Relaxed point defects in AgGe2Te3 (P-1)

Each is one defect in a periodic cell, named by the atoms that it adds and removes. Nearby atoms may have rearranged, and its site needn't be the most stable one. Unless it was free, the lattice is the bulk crystal's, which may come from another functional.

Ag in place of one Ge atom (Ag9Ge15Te24, charge -3), relaxed in r2SCAN+rVV10:
48
Lattice="-3.9196 6.1037 7.9185 -3.8861 -6.2027 8.0092 10.8761 6.0684 7.5354" pbc="T T T"
Ag -0.039 0.006 1.885
Te 4.588 3.902 5.633
Te 1.165 2.016 5.727
Te -2.581 -4.083 6.011
Te -2.616 3.966 5.951
Te -2.68 -0.051 6.18
Ge -0.123 -0.06 6.616
Ge 3.482 2.037 7.727
Ge -0.321 3.922 7.714
Ge 7.337 3.876 7.746
Ge 3.498 6.089 8.891
Ge -0.283 -0.045 9.046
Te -1.203 6.138 9.291
Te 6.102 6.067 9.321
Te 2.247 -0.052 9.675
Te 5.815 1.994 9.733
Te 2.346 3.93 9.744
Te -1.57 -2.144 9.918
Te -1.542 2.086 9.894
Ag 8.57 6.141 11.024
Ag 0.929 6.145 11.06
Ag 4.858 -0.063 11.417
Ag -2.786 0.007 11.4
Ag -1.917 6.048 11.892
Ag 5.85 5.945 12.005
Ag -5.557 -0.128 12.326
Ag 2.177 -0.178 12.392
Te 4.605 3.879 13.526
Te 4.636 8.11 13.497
Te 0.73 2.041 13.628
Te -2.75 3.978 13.633
Te 0.81 6.022 13.735
Te 4.472 -0.158 14.09
Te -3.025 -0.105 14.075
Ge 3.34 6.01 14.334
Ge -0.412 -0.118 14.481
Ge 6.917 8.226 15.54
Ge 6.956 3.83 15.552
Ge 3.459 2.033 15.723
Ge -4.207 2.113 15.653
Ge -0.392 3.924 15.658
Ge 3.179 6.029 16.756
Te 5.769 6.028 17.174
Te 5.562 2.277 17.599
Te 5.507 9.803 17.552
Te -1.51 2.069 17.732
Te 1.896 3.954 17.652
Ge 3.247 5.965 22.779

Ag in place of one Ge atom (Ag9Ge15Te24, charge -2, atomic moments summing to 0.7 μB), relaxed in r2SCAN+rVV10:
48
Lattice="-3.9196 6.1037 7.9185 -3.8861 -6.2027 8.0092 10.8761 6.0684 7.5354" pbc="T T T"
Ag -0.058 0.009 1.788
Te 4.622 3.898 5.63
Te 1.159 2.011 5.731
Te -2.613 -4.083 6.013
Te -2.649 3.952 5.953
Te -2.69 -0.057 6.204
Ge -0.122 -0.06 6.642
Ge 3.488 2.037 7.717
Ge -0.28 3.913 7.747
Ge 7.317 3.871 7.771
Ge -3.925 -2.24 8.046
Ge 3.499 6.091 8.882
Ge -0.276 -0.044 9.077
Te -1.221 6.129 9.293
Te 6.098 6.077 9.351
Te 2.276 -0.054 9.658
Te 5.83 2 9.727
Te 2.315 3.935 9.721
Te -1.565 -2.146 9.936
Te -1.54 2.085 9.917
Ag 8.616 6.129 11.047
Ag 0.92 6.152 11.053
Ag 4.837 -0.056 11.4
Ag -2.778 -0.002 11.412
Ag -1.927 6.043 11.893
Ag 5.869 5.963 12.032
Ag 2.156 -0.176 12.373
Ag -5.547 -0.134 12.352
Te 4.608 3.882 13.528
Te 4.632 8.122 13.502
Te 0.761 2.039 13.624
Te -2.768 3.974 13.636
Te 0.798 6.025 13.725
Te 4.477 -0.153 14.079
Te -3.015 -0.111 14.087
Ge 3.336 6.015 14.312
Ge -0.397 -0.121 14.47
Ge -0.393 3.928 15.647
Ge 6.911 8.22 15.557
Ge -4.173 2.106 15.676
Ge 3.435 2.054 15.74
Ge 3.182 6.032 16.738
Te 5.774 6.026 17.193
Te 5.527 9.807 17.541
Te 5.575 2.272 17.598
Te 1.903 3.96 17.641
Te -1.546 2.071 17.701
Ge 3.22 5.961 22.69

Ag in place of one Te atom (Ag9Ge16Te23, charge +1), loosely relaxed in r2SCAN+rVV10:
48
Lattice="-3.9196 6.1037 7.9185 -3.8861 -6.2027 8.0092 10.8761 6.0684 7.5354" pbc="T T T"
Ag 1.678 1.446 3.151
Te -2.652 3.916 5.548
Te 4.885 3.998 5.809
Te -2.475 -4.184 5.948
Te 1.119 1.968 5.963
Te -2.697 -0.139 6.177
Ge -0.14 -0.22 6.74
Ge -0.448 3.943 7.216
Ge 7.296 3.935 7.713
Ge 3.635 2.139 7.833
Ge 3.276 6.132 9.125
Ge -0.171 -0.035 9.173
Ag -0.839 5.552 9.312
Ge -3.391 5.881 9.289
Te 5.925 6.013 9.451
Te 2.432 0.044 9.594
Te -1.461 2.202 9.647
Te -1.451 -2.318 9.781
Te 5.989 2.051 9.778
Te 1.736 4.285 10.05
Ag 8.451 6.035 11.01
Ag -2.602 0.106 11.122
Ag 4.824 -0.051 11.336
Ag 0.563 6.613 11.433
Ag 5.713 5.921 12.133
Ag -5.348 -0.085 12.167
Ag 2.137 -0.092 12.291
Te 4.454 3.832 13.592
Te 4.462 8.084 13.552
Te -2.801 -0.165 13.798
Te 0.952 1.982 13.877
Te 4.617 -0.164 14.039
Te -2.878 3.644 14.041
Te 0.543 6.078 14.048
Ge 3.171 5.977 14.401
Ge -0.337 -0.15 14.703
Ge 6.955 3.752 15.391
Ge 6.93 8.14 15.363
Ge 3.216 1.948 15.7
Ge -4.155 1.899 15.868
Ge -0.481 3.879 15.923
Ge 3.216 5.984 16.819
Te 5.869 5.979 17.024
Te 5.978 1.789 17.541
Te 5.82 10.012 17.495
Te 2.025 3.866 17.738
Te -1.732 2.153 17.906
Ge 3.314 5.865 22.38

Ag in place of one Te atom (Ag9Ge16Te23, charge -1), relaxed in r2SCAN+rVV10:
48
Lattice="-3.9196 6.1037 7.9185 -3.8861 -6.2027 8.0092 10.8761 6.0684 7.5354" pbc="T T T"
Ge -0.047 0.026 1.202
Te 4.841 3.92 5.644
Te -2.561 -4.139 5.79
Te -2.501 3.997 5.894
Te 0.952 2.032 6.139
Te -2.689 -0.071 6.249
Ge -0.185 -0.131 7.191
Ge 7.222 3.919 7.585
Ge 3.487 2.112 7.739
Ge -3.798 2.135 7.924
Ge -0.189 4.063 7.938
Ge 3.389 6.13 8.894
Te 2.46 -0.082 9.378
Te 5.989 6.079 9.381
Ag -1.817 -2.356 9.546
Te -1.401 6.307 9.598
Ge -0.356 -0.18 9.692
Te 5.994 2.062 9.676
Te -1.563 2.286 9.803
Te 2.223 3.994 9.835
Ag 4.681 -0.09 11.095
Ag 8.447 6.15 11.095
Ag -2.574 -0.069 11.26
Ag 0.938 6.049 11.335
Ag 1.967 -0.175 12.042
Ag 5.718 5.979 12.071
Ag -5.236 -0.216 12.238
Ag -1.812 6.151 12.311
Te 4.47 8.153 13.466
Te 1.028 1.956 13.642
Te 4.54 3.87 13.563
Te 4.541 -0.169 13.788
Te -2.803 3.987 13.915
Te -2.871 -0.018 13.999
Te 0.661 5.965 14.014
Ge 3.282 6.025 14.375
Ge -0.313 -0.134 14.47
Ge 7.012 3.793 15.289
Ge 3.306 1.993 15.639
Ge -4.354 2.21 15.801
Ge -0.479 3.819 15.759
Ge 3.297 6.01 16.804
Te 5.961 5.975 17.078
Te 5.665 10.068 17.486
Te 5.753 2.024 17.611
Te 2.16 3.844 17.681
Te -1.825 2.01 17.79
Ge 3.168 5.952 22.242

Ge in place of one Ag atom (Ag7Ge17Te24, charge +1), relaxed in r2SCAN+rVV10:
48
Lattice="-3.9196 6.1037 7.9185 -3.8861 -6.2027 8.0092 10.8761 6.0684 7.5354" pbc="T T T"
Ge -0.106 0.01 1.208
Te 4.736 3.917 5.632
Te 0.953 2.112 5.749
Te -2.643 3.954 5.913
Te -2.563 -4.087 6.003
Te -2.834 -0.044 6.253
Ge -0.255 -0.058 6.612
Ge 7.195 3.916 7.6
Ge 3.547 2.084 7.771
Ge -0.191 3.935 7.925
Ge 3.47 6.088 8.868
Ge -0.252 -0.048 9.031
Te 6.049 6.074 9.301
Te 2.323 -0.074 9.474
Te -1.441 6.071 9.631
Te 5.847 2.076 9.678
Te 2.243 3.961 9.76
Te -1.527 -2.15 9.898
Te -1.487 2.08 9.889
Ag 8.425 6.142 11.113
Ag 4.75 -0.007 11.246
Ag 1.202 6.135 11.276
Ag -2.657 0.001 11.442
Ag 5.707 5.953 11.973
Ag 2.065 -0.196 12.161
Ag -5.336 -0.164 12.414
Ge -1.608 6.036 12.542
Te 4.599 3.855 13.532
Te 4.627 8.134 13.521
Te 0.915 1.988 13.646
Te -3.017 3.858 13.643
Te 4.445 -0.131 13.928
Te 0.8 6.019 13.941
Te -2.961 -0.103 14.137
Ge 3.459 6.002 14.4
Ge -0.351 -0.133 14.466
Ge 6.968 3.858 15.5
Ge 6.933 8.183 15.5
Ge 3.288 2.018 15.607
Ge -0.341 3.867 15.701
Ge -4.101 2.055 15.923
Ge 3.196 6.031 16.813
Te 5.79 6.028 17.265
Te 5.592 10.065 17.495
Te 5.684 2.023 17.579
Te 1.888 3.912 17.622
Te -1.608 2.033 17.765
Ge 3.13 5.961 22.266

Ge in place of one Ag atom (Ag7Ge17Te24, charge -1), loosely relaxed in r2SCAN+rVV10:
48
Lattice="-3.9196 6.1037 7.9185 -3.8861 -6.2027 8.0092 10.8761 6.0684 7.5354" pbc="T T T"
Ge -0.035 -0.002 1.26
Ge 1.86 -0.033 4.689
Te 4.808 3.956 5.688
Te 0.887 2.275 5.917
Te -2.529 4.013 5.925
Te -2.471 -4.13 6.006
Te -2.793 -0.053 6.33
Ge -0.216 -0.043 6.788
Ge 7.189 3.936 7.633
Ge 3.396 2.155 7.751
Ge -0.264 4.01 8.003
Ge 3.388 6.093 8.891
Ge -0.214 -0.027 9.219
Te 5.876 1.972 9.413
Te 5.964 6.087 9.378
Te 2.397 -0.052 9.525
Te -1.395 6.073 9.756
Te 2.17 4.018 9.871
Te -1.376 2.166 10.026
Te -1.428 -2.182 10.053
Ag 4.897 -0.061 11.202
Ag -2.87 0.062 11.195
Ag 8.463 6.123 11.183
Ag 1.639 6.101 11.712
Ag 5.786 5.967 12.088
Ag -5.532 -0.145 12.162
Ag 2.153 -0.147 12.204
Te 4.858 3.665 13.544
Te 4.859 8.339 13.523
Ge 3.425 6.004 13.566
Te 0.959 1.994 13.687
Te -2.929 -0.083 13.918
Te 4.526 -0.137 13.892
Te -3.043 3.732 13.862
Te 0.181 6.033 14.014
Ge -0.373 -0.115 14.47
Ge 6.918 3.838 15.488
Ge 6.897 8.211 15.469
Ge 3.301 2.007 15.616
Ge -0.515 3.816 15.727
Ge -4.194 2.024 16.042
Ge 3.058 6.032 16.071
Te 5.634 6.031 16.985
Te 1.961 4.003 17.356
Te 5.701 1.993 17.641
Te 5.617 10.073 17.567
Te -1.706 1.978 17.879
Ge 3.182 5.968 22.305

Ge in place of one Te atom (Ag8Ge17Te23, charge -2), loosely relaxed in r2SCAN+rVV10:
48
Lattice="-3.9196 6.1037 7.9185 -3.8861 -6.2027 8.0092 10.8761 6.0684 7.5354" pbc="T T T"
Ge 0.295 -0.009 1.463
Te 1.225 1.976 5.671
Te 4.689 3.929 5.69
Te -2.655 3.95 5.952
Te -2.537 -4.103 6.051
Te -2.678 -0.046 6.239
Ge -0.059 -0.063 6.618
Ge 7.22 3.929 7.647
Ge 3.425 2.056 7.69
Ge -0.377 3.998 7.873
Ge -3.877 -2.203 7.976
Ge -3.916 2.096 7.998
Ge -0.273 -0.037 9.044
Ge 3.426 6.088 8.959
Ge -1.132 6.08 9.284
Te 6.047 6.069 9.351
Te 2.304 -0.071 9.543
Te 5.917 2.071 9.764
Te 2.204 3.963 9.771
Te -1.474 2.115 9.939
Te -1.574 -2.131 9.953
Ag 8.469 6.143 11.086
Ag 0.728 6.232 11.074
Ag 4.781 0.003 11.322
Ag -2.697 0.076 11.472
Ag -1.973 5.894 11.729
Ag 5.79 5.944 12.046
Ag 2.094 -0.197 12.243
Ag -5.393 -0.18 12.41
Te -2.798 3.933 13.614
Te 4.561 3.886 13.567
Te 4.641 8.11 13.566
Te 0.887 1.993 13.709
Te 0.782 6.053 13.769
Te 4.442 -0.115 14.009
Te -2.988 -0.085 14.154
Ge 3.299 6.021 14.392
Ge -0.394 -0.124 14.55
Ge -0.478 3.919 15.584
Ge 3.306 2.026 15.661
Ge -4.286 2.011 15.947
Ge 3.187 6.043 16.808
Te 5.775 6.002 17.255
Te 5.77 1.987 17.548
Te 5.643 10.084 17.457
Te 1.91 3.953 17.664
Te -1.566 2.07 17.788
Ge 3.169 5.96 22.482

Ge in place of one Te atom (Ag8Ge17Te23, charge -4), relaxed in r2SCAN+rVV10:
48
Lattice="-3.9196 6.1037 7.9185 -3.8861 -6.2027 8.0092 10.8761 6.0684 7.5354" pbc="T T T"
Ge -0.19 0.126 1.211
Te -2.74 -0.339 5.712
Te 0.994 1.995 5.723
Te -2.523 3.966 5.669
Te 4.797 3.957 5.65
Te -2.533 -4.205 5.805
Ge -0.28 -0.164 6.474
Ge 3.533 2.085 7.749
Ge -0.169 3.909 7.824
Ge 7.233 3.976 7.826
Ge -3.895 -2.429 8.092
Ge -0.344 -0.13 8.911
Ge 3.536 6.063 8.935
Te 2.276 -0.116 9.391
Te -1.46 6.031 9.607
Te 6.105 6.167 9.606
Te 5.597 2.348 9.711
Te -1.418 2.091 9.785
Te 2.085 4.005 9.769
Te -1.381 -2.316 9.899
Ag 4.681 -0.048 11.068
Ag -2.742 -0.098 11.311
Ag 8.376 7.735 11.41
Ag 1.078 6.078 11.455
Ag -5.661 -0.12 11.936
Ag 2.026 -0.095 12.098
Ag 5.418 6.065 12.197
Ag -1.615 5.96 12.316
Te 0.734 1.982 13.467
Te -2.851 3.802 13.696
Te 4.519 -0.112 13.823
Te 4.468 3.972 13.816
Te 4.401 8.073 13.843
Te -2.877 -0.213 13.976
Te 0.821 5.993 14.177
Ge -0.323 -0.124 14.506
Ge 3.376 5.986 15.14
Ge 6.997 8.164 15.346
Ge -4.122 1.925 15.711
Ge 3.608 1.905 15.73
Ge -0.348 3.79 15.738
Te 6.202 5.95 16.899
Ge 5.649 2.11 17.284
Te 5.728 9.936 17.356
Te -1.776 1.903 17.75
Te 1.736 3.708 17.71
Ge 3.189 6.082 17.674
Ge 3.191 5.892 22.249

Ge in place of one Te atom (Ag8Ge17Te23, charge -1, atomic moments summing to 0.7 μB), relaxed in r2SCAN+rVV10:
48
Lattice="-3.9196 6.1037 7.9185 -3.8861 -6.2027 8.0092 10.8761 6.0684 7.5354" pbc="T T T"
Ge 0.283 -0.009 1.487
Te 1.179 1.996 5.697
Te 4.713 3.932 5.7
Te -2.65 3.95 5.944
Te -2.554 -4.111 6.03
Te -2.697 -0.041 6.247
Ge -0.085 -0.059 6.624
Ge 3.442 2.056 7.692
Ge 7.223 3.935 7.657
Ge -0.341 4.021 7.884
Ge -3.883 -2.206 7.965
Ge -3.925 2.105 7.987
Ge 3.419 6.09 8.956
Ge -0.245 -0.035 9.062
Ge -1.121 6.112 9.294
Te 6.029 6.07 9.372
Te 2.335 -0.072 9.54
Te 5.91 2.076 9.739
Te 2.188 3.957 9.769
Te -1.555 -2.136 9.941
Te -1.464 2.125 9.917
Ag 0.746 6.2 11.082
Ag 8.455 6.158 11.09
Ag 4.783 0.003 11.304
Ag -2.697 0.074 11.434
Ag -1.97 5.904 11.764
Ag 5.778 5.94 12.065
Ag 2.099 -0.203 12.242
Ag -5.388 -0.183 12.397
Te -2.818 3.929 13.641
Te 4.541 3.878 13.565
Te 4.615 8.115 13.557
Te 0.905 1.982 13.703
Te 0.737 6.033 13.781
Te 4.482 -0.12 13.997
Te -2.98 -0.08 14.12
Ge 3.279 6.018 14.376
Ge -0.39 -0.123 14.545
Ge -0.448 3.904 15.615
Ge 3.32 2.014 15.668
Ge -4.263 2.023 15.908
Ge 3.185 6.041 16.796
Te 5.773 6.004 17.24
Te 5.649 10.085 17.491
Te 5.776 1.994 17.565
Te 1.924 3.938 17.658
Te -1.617 2.061 17.784
Ge 3.183 5.953 22.491

Te in place of one Ag atom (Ag7Ge16Te25, charge +1), loosely relaxed in r2SCAN+rVV10:
48
Lattice="-3.9196 6.1037 7.9185 -3.8861 -6.2027 8.0092 10.8761 6.0684 7.5354" pbc="T T T"
Ge -0.199 0.021 0.905
Te 4.709 3.937 5.681
Te -2.652 3.915 5.817
Te -2.55 -4.066 5.9
Te 1.206 2.15 5.951
Te -2.72 -0.026 6.23
Ge -0.131 -0.064 6.66
Ge 7.167 3.908 7.63
Ge 3.606 2.077 7.816
Ge -0.098 3.774 7.829
Ge 3.402 6.081 8.997
Ge -0.19 -0.054 9.082
Te -1.499 6.012 9.209
Te 5.995 6.061 9.394
Te 2.38 -0.075 9.488
Te 5.991 2.089 9.808
Te -1.477 -2.143 9.918
Te -1.426 2.076 9.885
Te 2.112 3.99 9.858
Ag 8.505 6.157 11.087
Ag 4.761 0.004 11.232
Ag 0.853 6.129 11.304
Ag -2.571 0.032 11.498
Te -2.126 6.05 11.839
Ag 5.788 5.942 12.079
Ag 2.025 -0.19 12.159
Ag -5.279 -0.169 12.432
Te 4.551 3.88 13.614
Te 4.606 8.105 13.584
Te 0.876 1.969 13.681
Te 4.323 -0.12 13.883
Te -2.78 3.789 13.905
Te 0.809 6.024 14.032
Te -2.981 -0.115 14.209
Ge 3.354 6.015 14.521
Ge -0.351 -0.133 14.589
Ge 6.936 3.874 15.483
Ge 6.939 8.193 15.478
Ge 3.25 2.035 15.644
Ge -0.34 3.871 15.747
Ge -4.029 2.177 15.88
Ge 3.286 6.028 16.928
Te 5.894 6.025 17.287
Te 5.608 10.107 17.4
Te 5.712 2.013 17.476
Te -1.733 2.006 17.847
Te 2.003 3.914 17.753
Ge 3.03 5.969 21.982

Te in place of one Ag atom (Ag7Ge16Te25, charge -1), loosely relaxed in r2SCAN+rVV10:
48
Lattice="-3.9196 6.1037 7.9185 -3.8861 -6.2027 8.0092 10.8761 6.0684 7.5354" pbc="T T T"
Ge -0.398 0.164 1.778
Te 1.57 0.481 3.486
Te 0.753 2.1 5.732
Te 4.686 3.876 5.673
Te -2.553 -4.123 6.081
Te -2.632 4.015 6.104
Te -2.799 -0.109 6.343
Ge -0.187 -0.097 6.783
Ge 3.553 1.999 7.608
Ge 7.19 3.979 7.619
Ge -0.162 3.605 7.906
Ge 3.387 6.085 8.836
Te -0.819 5.903 9.123
Ge -0.272 -0.101 9.218
Te 5.969 6.09 9.307
Te 5.717 2.008 9.621
Te 2.335 3.732 9.631
Te -1.544 -2.275 9.915
Te 2.236 -0.053 9.854
Te -1.63 2.051 9.901
Ag 1.458 6.149 10.897
Ag 8.299 6.108 11.182
Ag -2.837 -0.209 11.317
Ag 4.975 -0.044 11.496
Ag 5.6 6.006 11.987
Ag -5.562 -0.154 12.344
Ag 2.364 -0.133 12.581
Te 0.773 6.019 13.483
Te 4.536 8.148 13.511
Te 0.694 2.067 13.583
Te 4.563 3.883 13.554
Te -2.826 3.935 13.758
Te -2.979 -0.217 13.983
Te 4.672 -0.098 14.209
Ge 3.241 6.012 14.309
Ge -0.412 -0.14 14.416
Ge 3.22 1.992 15.534
Ge -0.406 3.975 15.492
Ge 6.9 8.172 15.471
Ge -6.945 -0.058 15.565
Ge -3.942 2.148 15.609
Ge 6.902 3.85 15.559
Ge 3.075 6.002 16.734
Te 5.684 6.06 17.185
Te -1.542 2.243 17.554
Te 5.438 9.973 17.602
Te 5.212 2.214 17.664
Te 1.862 3.954 17.706

Te in place of one Ge atom (Ag8Ge15Te25, charge -2), relaxed in r2SCAN+rVV10:
48
Lattice="-3.9196 6.1037 7.9185 -3.8861 -6.2027 8.0092 10.8761 6.0684 7.5354" pbc="T T T"
Te -0.258 0.098 2.203
Te 1.263 1.973 5.668
Te 4.667 3.897 5.663
Te -2.414 3.776 5.821
Te -2.499 -3.974 5.958
Te -2.731 -0.083 6.323
Ge -0.074 -0.062 6.628
Ge -0.169 3.826 7.616
Ge 3.518 2.014 7.714
Ge 7.173 3.912 7.669
Ge 3.416 6.095 8.886
Ge -0.209 -0.067 9.064
Te -1.057 6.075 9.121
Te 6.03 6.107 9.296
Te 2.36 3.877 9.732
Te 2.296 -0.044 9.757
Te 5.794 2.013 9.791
Te -1.535 2.064 9.806
Te -1.499 -2.204 9.863
Ag 0.965 6.106 11.018
Ag 8.258 6.136 11.157
Ag -2.741 -0.056 11.305
Ag 4.977 -0.037 11.558
Ag -1.844 5.99 11.782
Ag 5.637 6.02 12.002
Ag -5.581 -0.118 12.396
Ag 2.29 -0.124 12.494
Te 4.562 8.163 13.517
Te 0.713 2.062 13.608
Te 4.591 3.898 13.57
Te -2.702 3.976 13.607
Te 0.819 6.013 13.694
Te -2.977 -0.146 13.968
Te 4.574 -0.122 14.218
Ge 3.316 6.032 14.388
Ge -0.395 -0.126 14.466
Ge -7.33 -0.174 15.212
Ge 7.009 8.255 15.374
Ge 6.956 3.792 15.521
Ge -4.096 2.122 15.592
Ge 3.254 2.057 15.586
Ge -0.409 3.951 15.664
Ge 3.145 6.042 16.818
Te 5.75 6.089 17.236
Te 5.33 9.746 17.626
Te -1.557 2.114 17.699
Te 5.225 2.42 17.671
Te 1.849 3.98 17.724

Te in place of one Ge atom (Ag8Ge15Te25, charge -4), relaxed in r2SCAN+rVV10:
48
Lattice="-3.9196 6.1037 7.9185 -3.8861 -6.2027 8.0092 10.8761 6.0684 7.5354" pbc="T T T"
Ge -0.066 -0.103 1.328
Te -2.694 3.886 5.747
Te 4.85 4.027 5.814
Te 1.069 2.178 5.948
Te -2.365 -4.191 6.135
Te -2.687 -0.211 6.286
Ge -0.154 -0.024 6.739
Ge -0.41 3.997 7.584
Ge 7.136 3.811 7.864
Ge 3.457 2.26 8.004
Ge 3.451 6.217 8.871
Ge -0.171 -0.012 9.175
Te 6.054 6.06 9.292
Te 2.428 0.033 9.644
Te 1.852 4.294 9.666
Te 5.902 2.003 9.842
Te -1.357 2.169 9.939
Te -1.465 6.114 9.867
Te -1.274 -2.129 10.16
Ag 8.345 6.184 11.146
Ag -2.73 0.114 11.327
Ag 1.267 6.317 11.653
Te 3.952 3.526 11.91
Ag 5.621 5.897 11.986
Ag -5.45 0 12.243
Ag 2.237 -0.074 12.326
Ag -1.478 5.901 12.535
Te 4.666 7.974 13.592
Te 0.964 2.108 13.656
Te -2.913 3.863 13.906
Te 4.557 -0.285 14.028
Te -2.973 -0.019 14.032
Ge 3.38 5.548 13.973
Te 5.524 3.62 14.268
Te 0.583 6.302 14.315
Ge -0.371 0 14.448
Ge 6.857 7.96 15.469
Ge 3.64 2.075 15.604
Ge -0.241 3.96 15.8
Ge -4.097 2.074 16.147
Ge 3.291 6.093 16.44
Te 5.884 5.787 17.13
Te 2.094 3.924 17.533
Te 5.732 1.935 17.636
Te 5.639 9.927 17.626
Te -1.592 2.1 17.931
Ag 1.076 5.864 19.267
Ge 3.25 5.9 22.358

Te in place of one Ge atom (Ag8Ge15Te25, charge -6), relaxed in r2SCAN+rVV10:
48
Lattice="-3.9196 6.1037 7.9185 -3.8861 -6.2027 8.0092 10.8761 6.0684 7.5354" pbc="T T T"
Te -0.177 -0.062 2.31
Te 4.848 3.788 5.504
Te 1.253 2.046 5.753
Te -2.476 3.839 5.944
Te -2.43 -3.917 5.99
Te -2.762 -0.041 6.279
Ge -0.072 -0.075 6.723
Ge 7.104 3.88 7.528
Ge 3.519 2.125 7.751
Ge -0.14 3.817 7.773
Ge 3.214 6.103 8.928
Ge -0.262 -0.034 9.219
Te -1.026 6.139 9.219
Te 5.923 6.089 9.283
Te 2.462 -0.054 9.588
Te 5.751 2.178 9.834
Te -1.624 -2.32 9.908
Te -1.677 2.24 9.886
Te 2.161 3.777 9.925
Ag 8.194 6.082 11.062
Ag 1.066 6.101 11.193
Ag -2.72 -0.044 11.288
Ag 4.835 -0.067 11.356
Ag -1.7 6.041 11.952
Ag 5.623 6.004 12.027
Ag 2.2 -0.115 12.392
Ag -5.451 -0.106 12.507
Te 0.94 2.182 13.486
Te 4.657 3.779 13.503
Te 4.608 8.226 13.49
Te -2.608 3.936 13.69
Te 0.763 6.023 13.902
Te -2.91 -0.127 13.985
Te 4.63 -0.154 14.086
Ge -0.228 -0.118 14.432
Ge 3.382 5.996 14.455
Ge -7.325 -0.09 15.292
Ge 3.252 2.043 15.464
Ge 6.983 3.768 15.497
Ge 6.934 8.266 15.462
Ge -4 2.189 15.702
Ge -0.371 3.847 15.765
Ge 3.072 6.028 16.943
Te 5.732 6.029 17.313
Te 5.295 2.309 17.615
Te 5.224 9.664 17.588
Te 1.863 3.775 17.797
Te -1.726 2.229 17.918
